Relaxed structures from a DFT study of these cases:
- the reaction InH3* → In vacancy + InH3(g) at a top In atom (originally bonded to 3 O and 3 F) on fluorinated bixbyite In2O3(111), with 3.4 F per nm²
- the reaction InH2* + F* + H2(g) → InH3* + HF(g) at a top In atom (originally bonded to 3 O and 3 F) on fluorinated bixbyite In2O3(111), with 3.4 F per nm²
- the reaction In* + 3 F* → In vacancy + InF3(g) at a top In atom (originally bonded to 3 O and 3 F) on fluorinated bixbyite In2O3(111), with 3.4 F per nm²
- a top In atom (originally bonded to 3 O and 3 F) carrying 3 H (the surface has 3 F fewer) on fluorinated bixbyite In2O3(111), with 3.4 F per nm²
- a top In atom (originally bonded to 3 O and 3 F) carrying 2 H (the surface has 2 F fewer) on fluorinated bixbyite In2O3(111), with 3.4 F per nm²
- gaseous InH3
- the reaction In* + 3 F* + 3 H2(g) → In vacancy + InH3(g) + 3 HF(g) at a top In atom (originally bonded to 3 O and 3 F) on fluorinated bixbyite In2O3(111), with 3.4 F per nm²

They can include metastable forms and reference structures, such as a clean host or a free molecule. Learned potentials proposed many of the starting structures, and made any amorphous part.

A slab (9 F, 3 H, 48 In and 66 O atoms), relaxed in r2SCAN+rVV10 with the first 43 atoms held:
126
Lattice="14.3236 0 0 -7.1618 12.4046 0 0 0 27.5" pbc="T T F"
F 4.151 0.143 6.001
F 12.12 3.526 6
F 5.206 8.733 6
F -0.077 6.39 6.285
F 1.662 9.144 6.285
F -1.592 9.274 6.285
O 3.451 6.006 6.653
O -3.689 6.41 6.653
O 0.23 12.391 6.653
O 8.844 3.03 6.839
O 5.36 3.228 6.839
O 7.274 6.145 6.839
O 10.521 0.148 6.889
O 2.026 3.216 6.889
O 8.93 9.039 6.889
In -1.907 5.341 7.19
In 3.485 8.084 7.189
In -1.586 11.382 7.19
In 3.672 1.929 7.34
In 7.034 1.99 7.258
In 10.812 2.217 7.339
In 9.079 5.097 7.258
In 5.366 5.315 7.258
In 6.993 8.256 7.339
In -0.003 8.269 7.433
In 1.715 5.209 7.535
In -3.512 8.311 7.535
In 1.789 11.287 7.535
In 0.351 2.24 7.654
In -5.401 10.977 7.653
In 5.042 11.591 7.654
O 1.878 0.639 7.798
O 12.827 1.309 7.797
O 6.772 10.455 7.797
O -0.246 4.362 8.107
O 3.502 10.012 8.106
O -3.265 10.432 8.107
O 5.278 0.785 8.201
O 11.001 4.179 8.202
O 5.2 7.438 8.201
O -1.668 7.31 8.318
O 1.661 7.307 8.317
O -0.001 10.191 8.318
O 7.328 2.243 9.333
O 5.438 4.934 9.332
O 8.713 5.224 9.332
O 10.563 1.848 9.539
O 3.48 2.331 9.538
O 7.438 8.223 9.537
O 1.934 4.875 9.708
O -3.911 8.289 9.708
O 1.968 11.644 9.707
O 0.304 2.029 9.836
O -5.56 11.124 9.836
O 5.248 11.655 9.836
In 2.061 0.853 10.155
In 5.452 1.296 10.196
In 12.552 1.357 10.16
In 10.473 4.072 10.196
In 5.555 7.033 10.195
In 6.867 10.191 10.155
In 0.014 4.139 10.317
In -3.588 10.32 10.316
In 3.565 10.348 10.316
In 7.159 4.133 10.366
In 8.784 1.202 10.488
In 3.809 4.195 10.486
In 1.785 6.919 10.474
In 8.886 7.004 10.485
In -2.067 7.396 10.474
In 0.272 10.493 10.474
O -0.302 6.247 10.793
O 1.896 9.022 10.792
O -1.607 9.54 10.794
O -1.938 3.44 10.879
O 5.146 9.006 10.876
O -3.214 12.359 10.875
O 6.909 0.063 11.145
O 10.812 5.952 11.143
O 3.758 6.389 11.144
O 5.592 3.048 11.382
O 8.884 3.32 11.382
O 7.002 6.034 11.381
O 1.704 0.849 12.297
O 12.747 1.05 12.305
O 7.04 10.508 12.297
O 9.213 0.814 12.48
O 3.261 4.019 12.478
O 9.007 7.569 12.476
O 0.211 3.901 12.558
O -3.897 10.273 12.561
O 3.671 10.637 12.554
O 1.472 6.955 12.823
O -1.881 7.65 12.825
O 0.397 10.204 12.824
In -1.796 3.141 13.011
In -0.369 6.038 12.977
In 2.113 9.068 12.976
In 5.334 9.28 13.008
In -1.754 9.704 12.978
In -3.543 12.393 13.007
In 0.006 0 13.279
In 7.398 0.005 13.335
In 3.464 5.994 13.334
In 10.616 6.406 13.333
In 10.908 0.191 13.537
In 1.873 2.86 13.53
In 8.966 2.978 13.465
In 5.256 3.151 13.465
In 7.259 6.278 13.464
In 8.695 9.353 13.523
O -2.06 5.103 13.748
O 3.769 8.072 13.747
O -1.717 11.635 13.747
O 7.085 2.113 13.862
O 8.949 5.082 13.862
O 5.447 5.213 13.861
O 3.723 1.817 14.01
O 10.888 2.319 14.008
O 6.869 8.275 14.007
H 0.53 1.75 14.408
H -5.935 11.089 14.402
H 5.358 11.985 14.416
F 2.198 4.751 14.68
F -4.156 8.133 14.676
F 1.94 11.932 14.682

A slab (9 F, 3 H, 48 In and 66 O atoms), relaxed in r2SCAN+rVV10 with the first 43 atoms held:
126
Lattice="14.3236 0 0 -7.1618 12.4046 0 0 0 27.5" pbc="T T F"
F 4.151 0.143 6.001
F 12.12 3.526 6
F 5.206 8.733 6
F -0.077 6.39 6.285
F 1.662 9.144 6.285
F -1.592 9.274 6.285
O 3.451 6.006 6.653
O -3.689 6.41 6.653
O 0.23 12.391 6.653
O 8.844 3.03 6.839
O 5.36 3.228 6.839
O 7.274 6.145 6.839
O 10.521 0.148 6.889
O 2.026 3.216 6.889
O 8.93 9.039 6.889
In -1.907 5.341 7.19
In 3.485 8.084 7.189
In -1.586 11.382 7.19
In 3.672 1.929 7.34
In 7.034 1.99 7.258
In 10.812 2.217 7.339
In 9.079 5.097 7.258
In 5.366 5.315 7.258
In 6.993 8.256 7.339
In -0.003 8.269 7.433
In 1.715 5.209 7.535
In -3.512 8.311 7.535
In 1.789 11.287 7.535
In 0.351 2.24 7.654
In -5.401 10.977 7.653
In 5.042 11.591 7.654
O 1.878 0.639 7.798
O 12.827 1.309 7.797
O 6.772 10.455 7.797
O -0.246 4.362 8.107
O 3.502 10.012 8.106
O -3.265 10.432 8.107
O 5.278 0.785 8.201
O 11.001 4.179 8.202
O 5.2 7.438 8.201
O -1.668 7.31 8.318
O 1.661 7.307 8.317
O -0.001 10.191 8.318
O 7.33 2.241 9.333
O 5.438 4.934 9.332
O 8.713 5.222 9.332
O 10.565 1.847 9.542
O 3.482 2.333 9.537
O 7.438 8.222 9.536
O 1.933 4.875 9.708
O -3.911 8.289 9.708
O 1.966 11.644 9.706
O 0.304 2.029 9.835
O -5.56 11.125 9.836
O 5.248 11.655 9.837
In 2.063 0.855 10.151
In 5.454 1.297 10.195
In 12.554 1.355 10.166
In 10.475 4.07 10.197
In 5.555 7.034 10.196
In 6.865 10.191 10.152
In 0.013 4.139 10.318
In -3.59 10.321 10.315
In 3.562 10.348 10.316
In 7.16 4.133 10.366
In 8.786 1.201 10.492
In 3.809 4.196 10.487
In 1.784 6.919 10.473
In 8.886 7.002 10.481
In -2.067 7.396 10.473
In 0.27 10.494 10.475
O -0.303 6.247 10.793
O 1.892 9.021 10.789
O -1.611 9.541 10.796
O -1.937 3.436 10.883
O 5.147 9.007 10.874
O -3.211 12.358 10.873
O 6.91 0.064 11.147
O 10.813 5.951 11.142
O 3.757 6.39 11.143
O 5.592 3.048 11.382
O 8.884 3.319 11.382
O 7.001 6.034 11.38
O 1.715 0.86 12.29
O 12.761 1.048 12.316
O 7.041 10.509 12.294
O 9.217 0.812 12.484
O 3.264 4.023 12.479
O 9.007 7.568 12.471
O 3.663 10.634 12.547
O 0.213 3.905 12.559
O -3.905 10.281 12.566
O 1.471 6.956 12.823
O -1.884 7.652 12.826
O 0.393 10.203 12.822
In -1.793 3.14 13.016
In -0.37 6.039 12.977
In 2.11 9.068 12.974
In 5.33 9.287 13.007
In -1.756 9.706 12.979
In -3.538 12.402 13.004
In 0.025 0.003 13.274
In 7.398 0.007 13.336
In 3.465 5.997 13.334
In 10.615 6.407 13.332
In 1.876 2.866 13.532
In 8.968 2.981 13.466
In 5.259 3.155 13.466
In 7.259 6.282 13.462
In 8.69 9.355 13.51
In 10.904 0.187 13.553
O -2.059 5.105 13.748
O 3.768 8.074 13.747
O -1.718 11.637 13.747
O 7.086 2.116 13.861
O 8.948 5.086 13.862
O 5.448 5.217 13.863
O 3.727 1.822 14.013
O 10.887 2.324 14.007
O 6.869 8.282 14.003
H 0.535 1.759 14.408
H -5.965 11.124 14.395
H 5.306 11.972 14.437
F 2.2 4.756 14.681
F -4.165 8.143 14.672
F 1.922 11.93 14.687

A slab (9 F, 3 H, 48 In and 66 O atoms), relaxed in r2SCAN+rVV10 with the first 43 atoms held:
126
Lattice="14.3236 0 0 -7.1618 12.4046 0 0 0 27.5" pbc="T T F"
F 4.151 0.143 6.001
F 12.12 3.526 6
F 5.206 8.733 6
F -0.077 6.39 6.285
F 1.662 9.144 6.285
F -1.592 9.274 6.285
O 3.451 6.006 6.653
O -3.689 6.41 6.653
O 0.23 12.391 6.653
O 8.844 3.03 6.839
O 5.36 3.228 6.839
O 7.274 6.145 6.839
O 10.521 0.148 6.889
O 2.026 3.216 6.889
O 8.93 9.039 6.889
In -1.907 5.341 7.19
In 3.485 8.084 7.189
In -1.586 11.382 7.19
In 3.672 1.929 7.34
In 7.034 1.99 7.258
In 10.812 2.217 7.339
In 9.079 5.097 7.258
In 5.366 5.315 7.258
In 6.993 8.256 7.339
In -0.003 8.269 7.433
In 1.715 5.209 7.535
In -3.512 8.311 7.535
In 1.789 11.287 7.535
In 0.351 2.24 7.654
In -5.401 10.977 7.653
In 5.042 11.591 7.654
O 1.878 0.639 7.798
O 12.827 1.309 7.797
O 6.772 10.455 7.797
O -0.246 4.362 8.107
O 3.502 10.012 8.106
O -3.265 10.432 8.107
O 5.278 0.785 8.201
O 11.001 4.179 8.202
O 5.2 7.438 8.201
O -1.668 7.31 8.318
O 1.661 7.307 8.317
O -0.001 10.191 8.318
O 7.333 2.231 9.334
O 5.429 4.93 9.331
O 8.711 5.193 9.325
O 3.487 2.338 9.538
O 7.447 8.211 9.527
O 10.575 1.834 9.551
O 1.935 4.879 9.708
O -3.917 8.296 9.713
O 1.961 11.648 9.704
O 0.301 2.029 9.835
O -5.564 11.134 9.839
O 5.261 11.655 9.848
In 6.871 10.178 10.137
In 2.065 0.873 10.155
In 5.453 1.299 10.194
In 12.566 1.344 10.196
In 10.486 4.043 10.201
In 5.554 7.03 10.194
In 0.009 4.147 10.321
In -3.599 10.334 10.31
In 3.56 10.35 10.316
In 7.151 4.12 10.361
In 8.893 6.97 10.442
In 8.792 1.196 10.506
In 3.801 4.2 10.502
In 1.782 6.925 10.472
In -2.071 7.405 10.469
In 0.263 10.498 10.478
O -0.307 6.27 10.777
O 1.885 9.028 10.774
O -1.637 9.561 10.805
O -1.934 3.403 10.908
O 5.162 9.01 10.872
O -3.212 12.356 10.879
O 10.833 5.93 11.12
O 3.759 6.402 11.144
O 6.907 0.072 11.152
O 5.582 3.05 11.384
O 8.88 3.31 11.38
O 6.997 6.022 11.37
O 1.744 0.925 12.289
O 7.105 10.464 12.291
O 12.832 1.03 12.384
O 9.022 7.49 12.43
O 9.217 0.8 12.506
O 0.225 3.971 12.52
O 3.273 4.053 12.506
O 3.65 10.63 12.517
O -3.97 10.321 12.613
O 1.473 6.988 12.805
O -1.907 7.663 12.817
O 0.372 10.203 12.807
In 3.627 0.052 13.011
In -1.743 3.142 13.049
In -0.364 6.063 12.963
In 2.106 9.085 12.962
In 5.326 9.304 13.005
In -1.773 9.714 12.985
In 0.094 -0.001 13.223
In 7.371 0.017 13.34
In 3.485 6.036 13.339
In 10.629 6.369 13.319
In 8.685 9.272 13.397
In 8.976 2.98 13.464
In 5.272 3.177 13.473
In 7.27 6.261 13.451
In 10.847 0.175 13.643
In 1.893 2.956 13.613
O -1.742 11.639 13.746
O -2.037 5.117 13.761
O 3.774 8.101 13.754
O 7.09 2.13 13.857
O 8.958 5.078 13.87
O 5.465 5.237 13.867
O 3.759 1.854 14.035
O 10.897 2.35 13.981
O 6.89 8.282 13.982
H 0.592 2.141 14.553
F -4.211 8.156 14.638
H -6.271 11.556 14.575
H 4.983 11.89 14.641
F 2.259 4.888 14.715
F 1.802 11.927 14.721

A molecule (3 H and 1 In atoms), relaxed in r2SCAN+rVV10:
4
pbc="F F F"
In -0.001 0.001 -0.001
H 0.057 -0.81 -1.519
H -1.115 -0.515 1.209
H 1.058 1.324 0.311

A molecule (6 H and 2 In atoms), relaxed in r2SCAN+rVV10:
8
pbc="F F F"
In 0.755 -0.239 -1.239
H -0.045 -1.297 -2.309
H 0.58 -0.985 0.543
H 2.236 0.603 -1.29
In -0.755 0.239 1.239
H 0.043 1.298 2.31
H -0.578 0.986 -0.542
H -2.235 -0.604 1.288
